Relaxed structures from a DFT study of interstitial H next to interstitial O in Si3N4 (P63/m)

They can include metastable forms and reference structures, such as a clean host or a free molecule. Learned potentials proposed many of the starting structures, and made any amorphous part.

A periodic cell (HN96OSi72, charge -1), relaxed in HSE06:
170
Lattice="0 -13.173 0 11.4082 -6.5865 0 -3.8027 6.5865 11.6245" pbc="T T T"
N 8.619 -15.342 0.731
Si 5.396 -14.702 0.725
Si 10.029 -14.33 0.729
N 5.217 -12.974 0.723
N 1.38 -11.199 0.728
N 8.98 -11.207 0.724
Si -0.21 -10.502 0.725
Si 7.394 -10.501 0.725
N 0.002 -8.786 0.733
N 4.828 -8.766 0.728
N 7.605 -8.785 0.728
Si 1.595 -8.113 0.734
Si 9.194 -8.104 0.726
Si 6.227 -7.74 0.727
N 1.408 -6.387 0.736
N 9.011 -6.38 0.727
N 5.171 -4.619 0.737
Si 3.587 -3.915 0.735
N 1.014 -2.175 0.725
N 3.8 -2.197 0.738
Si 2.42 -1.156 0.728
N 10.387 -17.585 2.178
Si 7.816 -15.847 2.181
N 6.228 -15.147 2.183
N 2.393 -13.38 2.181
N 9.999 -13.38 2.183
Si 5.184 -12.023 2.177
Si 2.212 -11.653 2.181
Si 9.818 -11.655 2.178
N 3.805 -10.98 2.17
N 6.59 -11.005 2.177
Si 4.017 -9.263 2.18
N 2.431 -8.559 2.188
N 10.034 -8.558 2.177
N 6.198 -6.793 2.182
Si 1.381 -5.438 2.188
Si 8.984 -5.433 2.179
Si 6.012 -5.068 2.185
N 0.002 -4.394 2.179
N 2.781 -4.415 2.19
N 7.604 -4.391 2.187
Si 0.212 -2.677 2.18
N 8.622 -15.347 3.636
Si 5.391 -14.694 3.635
Si 10.028 -14.328 3.637
N 5.208 -12.971 3.629
N 1.37 -11.206 3.628
N 8.987 -11.197 3.629
Si -0.213 -10.498 3.632
Si 7.396 -10.503 3.633
N 0.002 -8.782 3.632
N 4.823 -8.764 3.626
N 7.607 -8.786 3.629
Si 9.199 -8.11 3.634
Si 6.225 -7.743 3.637
N 1.41 -6.386 3.64
N 9.015 -6.385 3.63
N 5.176 -4.62 3.639
Si 3.59 -3.917 3.644
N 1.024 -2.179 3.629
N 3.801 -2.201 3.637
Si 2.425 -1.155 3.636
Si 1.601 -8.114 3.65
Si 5.178 -12.017 5.087
Si 2.204 -11.652 5.087
N 3.795 -10.987 5.057
N 6.599 -11.019 5.079
Si 4.031 -9.276 5.093
N 2.432 -8.562 5.108
N -1.423 -6.787 5.083
N 6.223 -6.787 5.083
Si 1.378 -5.443 5.098
Si 8.985 -5.434 5.084
Si -1.588 -5.061 5.086
Si 6.016 -5.068 5.093
N 0.006 -4.388 5.085
N 2.785 -4.42 5.098
N 7.606 -4.387 5.087
Si 0.223 -2.673 5.089
Si 7.807 -2.67 5.089
N -1.359 -1.966 5.081
N 6.224 -1.958 5.09
N 2.391 -0.206 5.082
N -1.024 2.172 5.078
N 8.6 -15.337 6.542
N 5.191 -12.943 6.548
N 1.359 -11.213 6.528
N 8.989 -11.202 6.537
Si -0.221 -10.509 6.539
Si 7.394 -10.5 6.538
N -0.048 -8.791 6.512
N 4.928 -8.849 6.481
N 7.642 -8.793 6.522
Si 9.218 -8.106 6.539
Si -1.403 -7.739 6.537
Si 6.263 -7.749 6.535
N 1.352 -6.399 6.54
N 9.036 -6.381 6.534
N 5.189 -4.611 6.545
Si 3.597 -3.913 6.548
N 1.028 -2.166 6.542
N 3.8 -2.189 6.543
Si 5.385 -1.493 6.545
Si 1.549 -8.134 6.557
Si 2.427 -1.129 6.553
O 3.9 -7.097 7.774
Si 5.135 -11.932 7.99
N 6.614 -11.011 7.993
N 3.816 -10.843 7.993
Si 3.979 -8.887 7.968
N 2.211 -8.79 8.01
N -1.424 -6.793 7.996
N 6.407 -6.8 7.998
Si 1.377 -5.447 7.986
Si -1.591 -5.066 7.991
Si 6.024 -5.103 7.988
N 0.004 -4.394 7.997
N 2.764 -4.389 7.997
N 7.601 -4.384 7.997
Si 0.226 -2.677 7.994
Si 7.796 -2.67 7.992
N -1.355 -1.966 7.995
N 6.22 -1.954 7.993
N 2.412 -0.155 7.994
Si -2.437 1.146 7.995
Si 2.257 1.623 7.995
N -1.032 2.17 7.994
H 3.623 -6.661 8.579
Si 7.4 -10.508 9.444
Si 1.524 -8.162 9.449
N 1.418 -6.409 9.44
N -2.417 -4.619 9.449
N 5.165 -4.647 9.438
Si 3.591 -3.896 9.44
N 1.03 -2.166 9.445
N 3.803 -2.181 9.446
Si 5.389 -1.486 9.439
Si 2.427 -1.123 9.435
N 5.193 0.234 9.435
N -2.818 4.424 9.446
N -0.068 -8.796 9.485
N 4.871 -8.757 9.489
N 7.639 -8.8 9.466
Si -1.418 -7.738 9.451
Si 6.276 -7.746 9.454
Si -2.191 -1.523 9.45
N -2.373 0.203 9.457
N 1.355 1.959 9.462
Si -0.228 2.656 9.452
Si 5.176 -12.012 10.895
N 3.796 -10.976 10.919
N 6.593 -11.009 10.901
Si 4.02 -9.264 10.887
N 2.414 -8.573 10.893
N -1.419 -6.788 10.904
N 6.234 -6.787 10.909
Si 1.388 -5.445 10.89
Si -1.585 -5.062 10.899
Si 6.015 -5.072 10.895
N 0.012 -4.396 10.893
N 2.787 -4.414 10.893
N 7.601 -4.388 10.9
Si 0.225 -2.676 10.897
Si 7.803 -2.672 10.898
N -1.36 -1.972 10.908
N 6.221 -1.96 10.895
N 2.394 -0.201 10.906
Si -2.427 1.149 10.907
Si 2.204 1.525 10.902
N -1.029 2.168 10.915

A periodic cell (HN96OSi72, charge -3), relaxed in HSE06:
170
Lattice="0 -13.173 0 11.4082 -6.5865 0 -3.8027 6.5865 11.6245" pbc="T T T"
O -0.082 -12.812 0.625
Si 1.254 -0.502 0.597
N 8.616 -15.357 0.725
Si 5.457 -14.693 0.729
Si 10.084 -14.425 0.731
N 5.27 -12.97 0.735
N 8.998 -11.21 0.718
Si -0.116 -10.923 0.732
Si 7.425 -10.491 0.723
N -0.003 -8.912 0.731
N 7.608 -8.78 0.73
N 4.834 -8.744 0.734
Si 1.552 -8.219 0.739
Si 9.196 -8.077 0.725
Si 6.237 -7.728 0.741
N 1.404 -6.431 0.73
N 8.821 -6.378 0.722
N 5.169 -4.668 0.711
Si 3.6 -3.929 0.718
N 3.943 -2.275 0.73
N 0.896 -2.197 0.672
N 1.613 -11.033 0.772
H 3.233 -1.654 1.1
N 2.21 -13.447 1.96
N 10.322 -17.572 2.198
Si 7.835 -15.851 2.183
N 6.278 -15.12 2.194
N 9.993 -13.391 2.162
Si 5.253 -12.008 2.187
Si 9.832 -11.668 2.169
N 3.907 -10.969 2.182
N 6.65 -10.992 2.177
Si 4.022 -9.268 2.185
N 10.014 -8.558 2.185
N 2.456 -8.535 2.197
N 6.179 -6.785 2.202
Si 1.391 -5.45 2.169
Si 8.945 -5.432 2.179
Si 5.988 -5.058 2.182
N 0.011 -4.4 2.174
N 2.772 -4.389 2.171
N 7.574 -4.382 2.201
Si 0.212 -2.673 2.193
Si 2.38 -11.795 2.451
N 8.628 -15.341 3.645
Si 5.41 -14.672 3.627
Si 10.014 -14.296 3.636
N 5.341 -12.95 3.639
N 9.005 -11.199 3.631
N 1.306 -11.054 3.627
Si 7.424 -10.49 3.636
Si -0.263 -10.436 3.61
N 4.828 -8.758 3.646
N 7.609 -8.773 3.648
N -0.024 -8.723 3.647
Si 1.593 -8.115 3.633
Si 9.2 -8.096 3.638
Si 6.22 -7.741 3.644
N 1.422 -6.376 3.636
N 8.98 -6.381 3.641
N 5.143 -4.571 3.628
Si 3.557 -3.798 3.616
N 1.04 -2.127 3.617
N 3.793 -2.079 3.611
Si 2.443 -0.871 3.594
Si 2.294 -11.804 4.854
Si 5.215 -12.002 5.08
N 3.842 -10.981 5.109
N 6.621 -10.983 5.091
Si 4.009 -9.28 5.089
N 2.441 -8.537 5.089
N -1.426 -6.774 5.1
N 6.183 -6.778 5.088
Si 1.39 -5.419 5.077
Si 8.982 -5.417 5.083
Si -1.575 -5.049 5.093
Si 5.99 -5.05 5.071
N 0.012 -4.378 5.076
N 2.781 -4.376 5.076
N 7.588 -4.389 5.086
Si 7.812 -2.675 5.086
Si 0.25 -2.649 5.063
N -1.36 -1.96 5.089
N 6.222 -1.986 5.091
N -1.052 2.211 5.082
N 2.247 -0.298 5.251
N 8.613 -15.343 6.538
N 5.237 -12.969 6.532
N 1.407 -11.214 6.48
N 8.992 -11.186 6.544
Si -0.157 -10.525 6.509
Si 7.407 -10.486 6.546
N -0.001 -8.784 6.539
N 4.82 -8.754 6.543
N 7.61 -8.767 6.537
Si 1.59 -8.115 6.532
Si 9.209 -8.1 6.537
Si -1.383 -7.746 6.544
Si 6.22 -7.736 6.538
N 1.413 -6.379 6.533
N 9.018 -6.375 6.535
N 5.167 -4.625 6.54
Si 3.584 -3.914 6.54
Si 5.382 -1.522 6.534
N 1.014 -2.263 6.58
N 3.801 -2.209 6.577
Si 2.38 -1.211 6.622
Si 2.194 1.514 7.932
Si 5.183 -12.018 7.985
N 3.801 -10.985 7.99
N 6.593 -10.996 7.989
Si 4.007 -9.272 7.987
N 2.423 -8.556 7.993
N -1.442 -6.803 7.998
N 6.194 -6.793 7.992
Si 1.375 -5.448 7.997
Si -1.61 -5.073 8.011
Si 6.016 -5.073 7.986
N -0.012 -4.425 8.008
N 2.784 -4.434 7.996
N 7.605 -4.398 7.979
Si 0.194 -2.713 8.01
Si 7.808 -2.68 7.984
N -1.37 -1.968 7.989
N 6.219 -1.983 7.987
N 2.386 -0.217 8.037
Si -2.407 1.16 7.988
N -1.01 2.179 7.976
N 4.824 -8.767 9.43
N 7.607 -8.767 9.426
Si 6.224 -7.75 9.444
N 5.178 -4.642 9.442
N -2.408 -4.525 9.44
Si 3.597 -3.926 9.444
N 1.017 -2.188 9.447
N 3.786 -2.212 9.443
Si -2.204 -1.53 9.447
Si 5.37 -1.527 9.433
N -2.383 0.197 9.432
N 5.193 0.193 9.431
N 1.369 1.974 9.423
Si -0.218 2.677 9.438
N -2.809 4.374 9.445
Si 7.386 -10.479 9.459
N -0.023 -8.772 9.457
Si 1.581 -8.122 9.452
Si -1.424 -7.737 9.478
N 1.414 -6.394 9.453
Si 2.411 -1.163 9.464
N -1.572 -6.709 10.826
Si 5.162 -12.021 10.889
N 3.784 -10.978 10.875
N 6.531 -10.967 10.858
Si 4.032 -9.274 10.893
N 2.456 -8.555 10.884
N 6.193 -6.835 10.909
Si 1.414 -5.443 10.908
Si 6.007 -5.121 10.898
Si -1.537 -4.966 10.911
N 7.595 -4.453 10.877
N 0.074 -4.38 10.863
N 2.819 -4.428 10.902
Si 0.228 -2.664 10.911
Si 7.752 -2.746 10.871
N -1.355 -1.963 10.89
N 6.181 -2.004 10.876
N 2.38 -0.214 10.901
Si -2.413 1.112 10.906
Si 2.202 1.51 10.875
N -1.023 2.153 10.892

A periodic cell (HN96OSi72, charge -2, net moment 1 μB), relaxed in HSE06:
170
Lattice="0 -13.173 0 11.4082 -6.5865 0 -3.8027 6.5865 11.6245" pbc="T T T"
N 5.656 -12.868 0.524
N 3.743 -2.226 0.627
N 8.629 -15.372 0.727
Si 10.016 -14.344 0.73
N 1.406 -11.177 0.73
N 8.957 -11.207 0.718
Si -0.186 -10.502 0.739
Si 7.369 -10.481 0.721
N 0.007 -8.782 0.736
N 4.824 -8.774 0.729
N 7.609 -8.76 0.724
Si 1.607 -8.126 0.733
Si 9.198 -8.108 0.721
Si 6.219 -7.739 0.729
N 1.411 -6.398 0.723
N 9.039 -6.382 0.73
N 5.16 -4.641 0.725
Si 3.582 -3.915 0.707
N 0.982 -2.253 0.706
Si 2.358 -1.2 0.73
Si 5.317 -14.564 0.83
N 3.835 -11.076 2.132
N 10.407 -17.592 2.186
Si 7.809 -15.876 2.179
N 6.246 -15.234 2.177
O 4.462 -13.725 2.153
N 2.035 -13.436 2.16
N 9.979 -13.392 2.181
Si 5.251 -12.193 2.155
Si 2.208 -11.713 2.201
Si 9.783 -11.67 2.178
N 6.569 -10.948 2.177
Si 4.036 -9.346 2.177
N 2.451 -8.591 2.181
N 10.022 -8.567 2.179
N 6.184 -6.794 2.182
Si 1.375 -5.44 2.172
Si 9.004 -5.442 2.185
Si 6.008 -5.061 2.178
N -0.027 -4.424 2.174
N 2.772 -4.417 2.172
N 7.619 -4.426 2.181
Si 0.186 -2.708 2.176
Si 5.308 -14.559 3.509
N 8.629 -15.373 3.632
Si 10.012 -14.34 3.634
H 3.461 -12.389 3.606
N 1.393 -11.157 3.642
N 8.958 -11.209 3.64
Si -0.201 -10.491 3.638
Si 7.371 -10.482 3.633
N 0.001 -8.776 3.633
N 4.821 -8.785 3.633
N 7.609 -8.762 3.637
Si 1.605 -8.124 3.627
Si 9.197 -8.107 3.637
Si 6.215 -7.745 3.631
N 1.411 -6.397 3.62
N 9.036 -6.382 3.641
N 5.157 -4.632 3.627
Si 3.578 -3.9 3.633
N 0.98 -2.246 3.642
Si 2.345 -1.176 3.622
N 3.735 -2.206 3.717
N 5.607 -12.854 3.818
Si 2.24 -11.664 5.069
N 3.835 -10.975 5.149
Si 4.023 -9.262 5.1
N 2.435 -8.557 5.09
N -1.429 -6.8 5.087
N 6.187 -6.789 5.085
Si 1.376 -5.449 5.073
Si 8.987 -5.415 5.081
Si -1.613 -5.077 5.09
Si 6.006 -5.056 5.074
N -0.016 -4.421 5.093
N 2.776 -4.437 5.083
N 7.6 -4.388 5.08
Si 0.194 -2.709 5.096
Si 7.759 -2.653 5.066
N -1.38 -1.977 5.096
N 6.178 -1.99 5.053
N 2.294 -0.228 5.102
N -1.011 2.176 5.085
Si 5.29 -11.955 5.169
N 6.602 -10.843 5.154
N 8.608 -15.348 6.524
N 1.391 -11.188 6.531
Si -0.199 -10.501 6.535
N -0.006 -8.782 6.531
Si 1.59 -8.115 6.543
Si 9.213 -8.081 6.548
Si -1.395 -7.75 6.537
Si 6.223 -7.722 6.547
N 1.407 -6.39 6.525
N 9.031 -6.362 6.535
N 5.172 -4.617 6.534
Si 3.59 -3.896 6.516
N 1.012 -2.202 6.544
N 3.797 -2.181 6.547
Si 5.399 -1.508 6.502
Si 2.404 -1.165 6.546
N 5.245 -12.946 6.59
N 8.984 -11.192 6.556
Si 7.423 -10.437 6.582
N 4.819 -8.737 6.556
N 7.625 -8.73 6.588
Si 5.2 -11.997 8.022
N 3.81 -10.968 8.013
N 6.598 -10.965 8.02
Si 4.006 -9.25 8.005
N 2.418 -8.564 7.996
N -1.425 -6.797 7.993
N 6.191 -6.782 8.005
Si 1.396 -5.429 7.964
Si -1.586 -5.07 8.002
Si 6.011 -5.058 7.986
N 0.005 -4.396 7.988
N 2.786 -4.384 7.968
N 7.605 -4.388 7.983
Si 0.214 -2.683 7.999
Si 7.809 -2.67 7.977
N -1.366 -1.965 7.997
N 6.232 -1.962 7.979
N 2.377 -0.194 7.986
Si -2.419 1.163 7.989
Si 2.214 1.533 7.987
N -1.013 2.175 7.987
N -0.008 -8.778 9.418
N 1.443 -6.371 9.395
N 5.175 -4.603 9.433
Si 3.611 -3.847 9.402
N 1.022 -2.163 9.441
N 3.821 -2.141 9.401
Si -2.207 -1.523 9.449
Si 5.41 -1.493 9.429
Si 2.421 -1.135 9.441
N -2.4 0.198 9.432
N 1.372 1.969 9.441
Si -0.211 2.679 9.444
N -2.791 4.399 9.438
Si 7.41 -10.494 9.472
N 4.806 -8.752 9.459
N 7.607 -8.777 9.466
Si 1.595 -8.106 9.473
Si -1.386 -7.747 9.452
Si 6.214 -7.745 9.454
N -2.412 -4.61 9.457
N 5.239 0.229 9.467
Si 1.487 -5.38 10.819
N 2.787 -4.247 10.829
Si 5.19 -12.001 10.917
N 3.803 -10.975 10.907
N 6.602 -10.996 10.917
Si 3.961 -9.241 10.915
N 2.374 -8.595 10.92
N -1.431 -6.8 10.909
N 6.182 -6.799 10.904
Si -1.563 -5.069 10.913
Si 5.99 -5.076 10.894
N 0.032 -4.405 10.871
N 7.588 -4.421 10.878
Si 0.228 -2.69 10.896
Si 7.797 -2.708 10.88
N -1.362 -1.975 10.896
N 6.224 -1.978 10.885
N 2.389 -0.199 10.899
Si -2.429 1.137 10.891
Si 2.208 1.532 10.901
N -1.025 2.139 10.878
